Relaxed structures: P42/mnm SnO2(100) on P-4m2 AlInP2(100) [zincblende (110)]

3 cells of SnO2(100) on 2 of AlInP2(100), with [01-1] along [001]; the film is strained by +2.1% and −2.5% in the plane and +0.5% along its normal. The learned potential PET-MAD placed the film on the substrate, for up to three pairs of terminations. DFT then relaxed up to 6 Å on each side of the interface, with the rest of the substrate held and the rest of the film rigid, and the same atoms of each slab alone.

The interface (10 Al, 10 In, 48 O, 20 P and 24 Sn atoms), relaxed in r2SCAN+rVV10:
112
Lattice="0 5.688 0 -7.9992 0 0 0 0 51.84" pbc="T T F"
P -6.004 3.938 6.722
P -2.005 3.938 6.722
In -4.005 5.266 7.304
In -0.006 5.266 7.304
Al -5.999 2.82 8.81
Al -1.999 2.82 8.81
P -4 1.528 8.86
P 0 1.528 8.86
P -5.998 4.105 10.853
P -1.998 4.105 10.853
In -7.997 5.67 10.9
In -3.997 5.67 10.9
P -4 1.55 12.868
P 0 1.55 12.868
Al -5.999 2.844 12.868
Al -2 2.844 12.868
In -4 0 14.868
In 0 0 14.868
P -5.999 4.138 14.868
P -2 4.138 14.868
P -4 1.55 16.868
P 0 1.55 16.868
Al -5.999 2.844 16.868
Al -2 2.844 16.868
In -4 0 18.867
In 0 0 18.867
P -5.999 4.138 18.867
P -2 4.138 18.867
Al -5.966 2.817 20.832
P -3.983 1.488 20.937
P -0.006 1.572 20.859
Al -2.021 2.836 20.857
P -6.018 4.225 22.718
In -0.057 0.002 22.832
P -1.971 4.059 22.883
In -3.939 5.677 23.047
Al -6.16 2.828 24.563
P -3.981 1.913 24.838
P -7.838 1.232 25.006
Al -1.649 2.901 24.986
O -6.278 3.75 26.095
O -1.266 4.161 26.125
O -4.551 1.478 26.38
Sn -7.726 4.955 27.13
Sn -2.387 1.105 27.319
Sn -5.079 3.094 27.591
O -3.204 2.906 28.226
O -0.499 0.769 28.322
O -5.93 4.773 28.32
O -0.479 3.705 28.745
O -3.236 5.677 28.842
O -5.896 1.846 28.874
Sn -2.324 4.015 29.704
Sn -5.068 0.154 29.818
Sn -7.758 2.041 29.759
O -1.609 2.283 30.635
O -4.23 4.136 30.642
O -6.896 0.412 30.728
O -4.241 1.323 31.243
O -6.916 3.231 31.214
O -1.562 5.138 31.207
Sn -2.387 1.122 32.141
Sn -5.053 3.018 32.141
Sn -7.719 4.914 32.141
O -0.536 0.911 33.063
O -3.203 2.807 33.063
O -5.869 4.703 33.063
O -5.868 1.859 33.607
O -0.535 3.754 33.607
O -3.201 5.65 33.607
Sn -5.052 0.173 34.53
Sn -7.719 2.069 34.53
Sn -2.386 3.965 34.53
O -6.904 0.383 35.451
O -1.571 2.279 35.451
O -4.237 4.175 35.451
O -4.239 1.331 35.999
O -6.905 3.227 35.999
O -1.572 5.123 35.999
Sn -2.387 1.122 36.919
Sn -5.053 3.018 36.919
Sn -7.719 4.914 36.919
O -0.536 0.911 37.841
O -3.203 2.807 37.841
O -5.869 4.703 37.841
O -5.868 1.859 38.385
O -0.535 3.754 38.385
O -3.201 5.65 38.385
Sn -5.052 0.173 39.308
Sn -7.719 2.069 39.308
Sn -2.386 3.965 39.308
O -6.91 0.379 40.211
O -1.577 2.275 40.211
O -4.244 4.171 40.211
O -4.245 1.324 40.79
O -6.912 3.22 40.79
O -1.579 5.116 40.79
Sn -2.381 1.127 41.69
Sn -5.048 3.023 41.69
Sn -7.714 4.919 41.69
O -0.497 0.957 42.565
O -3.163 2.853 42.565
O -5.83 4.749 42.565
O -3.122 0.067 43.252
O -5.788 1.963 43.252
O -0.456 3.859 43.252
Sn -5.084 0.122 44.111
Sn -7.75 2.018 44.111
Sn -2.418 3.914 44.111
O -6.763 0.58 45.125
O -1.431 2.476 45.125
O -4.097 4.372 45.125

The strained slab of P42/mnm SnO2(100) alone (48 O and 24 Sn atoms), relaxed in r2SCAN+rVV10:
72
Lattice="0 5.688 0 -7.9992 0 0 0 0 32" pbc="T T F"
O -4.105 1.494 6.611
O -6.771 3.39 6.611
O -1.438 5.285 6.611
Sn -2.419 1.044 7.619
Sn -5.085 2.94 7.619
Sn -7.752 4.836 7.619
O -0.455 0.995 8.477
O -3.122 2.89 8.477
O -5.788 4.787 8.477
O -5.827 1.883 9.162
O -0.494 3.779 9.162
O -3.161 5.675 9.162
Sn -5.046 0.155 10.038
Sn -7.712 2.051 10.038
Sn -2.38 3.947 10.038
O -6.91 0.353 10.938
O -1.577 2.249 10.938
O -4.243 4.145 10.938
O -4.24 1.304 11.513
O -6.907 3.199 11.513
O -1.574 5.096 11.512
Sn -2.382 1.099 12.416
Sn -5.048 2.995 12.416
Sn -7.715 4.891 12.416
O -0.532 0.887 13.339
O -3.198 2.784 13.339
O -5.864 4.679 13.339
O -5.863 1.835 13.883
O -0.53 3.731 13.883
O -3.197 5.627 13.883
Sn -5.048 0.15 14.806
Sn -7.714 2.046 14.806
Sn -2.381 3.942 14.806
O -6.899 0.36 15.727
O -1.566 2.256 15.727
O -4.232 4.152 15.727
O -4.234 1.308 16.275
O -6.901 3.204 16.275
O -1.568 5.1 16.275
Sn -2.382 1.099 17.194
Sn -5.048 2.995 17.194
Sn -7.715 4.891 17.194
O -0.532 0.887 18.117
O -3.198 2.784 18.117
O -5.864 4.679 18.117
O -5.863 1.835 18.661
O -0.53 3.731 18.661
O -3.197 5.627 18.661
Sn -5.048 0.15 19.584
Sn -7.714 2.046 19.584
Sn -2.381 3.942 19.584
O -6.906 0.356 20.487
O -1.573 2.252 20.487
O -4.239 4.148 20.487
O -4.241 1.301 21.066
O -6.907 3.197 21.066
O -1.574 5.093 21.066
Sn -2.377 1.103 21.966
Sn -5.043 2.999 21.966
Sn -7.71 4.895 21.966
O -0.492 0.933 22.84
O -3.159 2.829 22.84
O -5.825 4.726 22.84
O -3.117 0.044 23.528
O -5.784 1.94 23.528
O -0.451 3.836 23.528
Sn -5.08 0.099 24.387
Sn -7.746 1.995 24.387
Sn -2.413 3.891 24.387
O -6.759 0.556 25.401
O -1.426 2.452 25.401
O -4.093 4.348 25.401

The interface (10 Al, 10 In, 48 O, 20 P and 24 Sn atoms), relaxed in r2SCAN+rVV10:
112
Lattice="0 5.688 0 -7.9992 0 0 0 0 53.76" pbc="T T F"
P -4.002 1.447 7.457
P -0.003 1.447 7.457
Al -6.002 2.474 8.132
Al -2.002 2.474 8.132
In -7.998 0.021 9.582
In -3.998 0.021 9.582
P -5.999 4.163 9.75
P -2 4.163 9.75
P -7.998 1.526 11.669
P -3.999 1.526 11.669
Al -5.998 2.829 11.726
Al -1.998 2.829 11.726
In -4 0 13.698
In 0 0 13.698
P -5.999 4.138 13.698
P -2 4.138 13.698
P -4 1.55 15.698
P 0 1.55 15.698
Al -5.999 2.844 15.698
Al -2 2.844 15.698
In -4 0 17.698
In 0 0 17.698
P -5.999 4.138 17.698
P -2 4.138 17.698
P -4 1.55 19.698
P 0 1.55 19.698
Al -5.999 2.844 19.698
Al -2 2.844 19.698
In -0.024 0.034 21.727
P -2.01 4.145 21.704
P -6.024 4.165 21.682
In -4.012 5.686 21.688
P -4.029 1.557 23.683
P -0.017 1.626 23.731
Al -5.998 2.894 23.694
Al -2.052 2.866 23.715
In -7.853 5.569 25.511
P -2.072 4.367 25.603
In -4.314 5.651 25.602
P -6.05 3.876 25.8
O -1.858 3.484 26.988
O -5.264 1.107 27.181
O -7.973 5.626 27.706
Sn -3.394 1.803 28.34
Sn -6.119 0.011 28.573
Sn -0.692 3.923 28.591
O -6.791 3.922 29.337
O -4.239 0.113 29.394
O -1.424 2.242 29.407
O -4.179 3.018 29.946
O -1.566 5.059 29.979
O -6.837 1.162 30.05
Sn -0.743 1.059 30.922
Sn -6.002 2.848 30.91
Sn -3.405 4.746 30.897
O -2.6 0.789 31.804
O -7.877 2.719 31.817
O -5.254 4.556 31.819
O -5.235 1.722 32.399
O -2.566 3.618 32.365
O -7.922 5.546 32.375
Sn -6.05 0.044 33.291
Sn -3.384 1.94 33.291
Sn -0.717 3.836 33.291
O -4.199 0.255 34.214
O -1.533 2.151 34.214
O -6.866 4.047 34.214
O -6.865 1.204 34.758
O -4.198 3.1 34.758
O -1.532 4.996 34.758
Sn -0.716 0.993 35.681
Sn -6.049 2.889 35.681
Sn -3.383 4.785 35.681
O -2.567 0.783 36.602
O -7.9 2.679 36.602
O -5.234 4.575 36.602
O -5.236 1.731 37.15
O -2.569 3.627 37.15
O -7.902 5.523 37.15
Sn -6.05 0.044 38.069
Sn -3.384 1.94 38.069
Sn -0.717 3.836 38.069
O -4.199 0.255 38.992
O -1.533 2.151 38.992
O -6.866 4.047 38.992
O -6.865 1.204 39.536
O -4.198 3.1 39.536
O -1.532 4.996 39.536
Sn -0.716 0.993 40.459
Sn -6.049 2.889 40.459
Sn -3.383 4.785 40.459
O -2.574 0.787 41.362
O -7.907 2.683 41.362
O -5.241 4.579 41.362
O -5.242 1.738 41.941
O -2.576 3.634 41.941
O -7.908 5.53 41.941
Sn -6.045 0.04 42.841
Sn -3.378 1.936 42.841
Sn -0.712 3.832 42.841
O -4.16 0.209 43.715
O -1.494 2.105 43.715
O -6.827 4.001 43.715
O -6.785 1.099 44.403
O -4.119 2.995 44.403
O -1.452 4.891 44.403
Sn -0.748 1.044 45.262
Sn -6.081 2.94 45.262
Sn -3.414 4.836 45.262
O -2.428 0.586 46.276
O -7.76 2.482 46.276
O -5.094 4.378 46.276
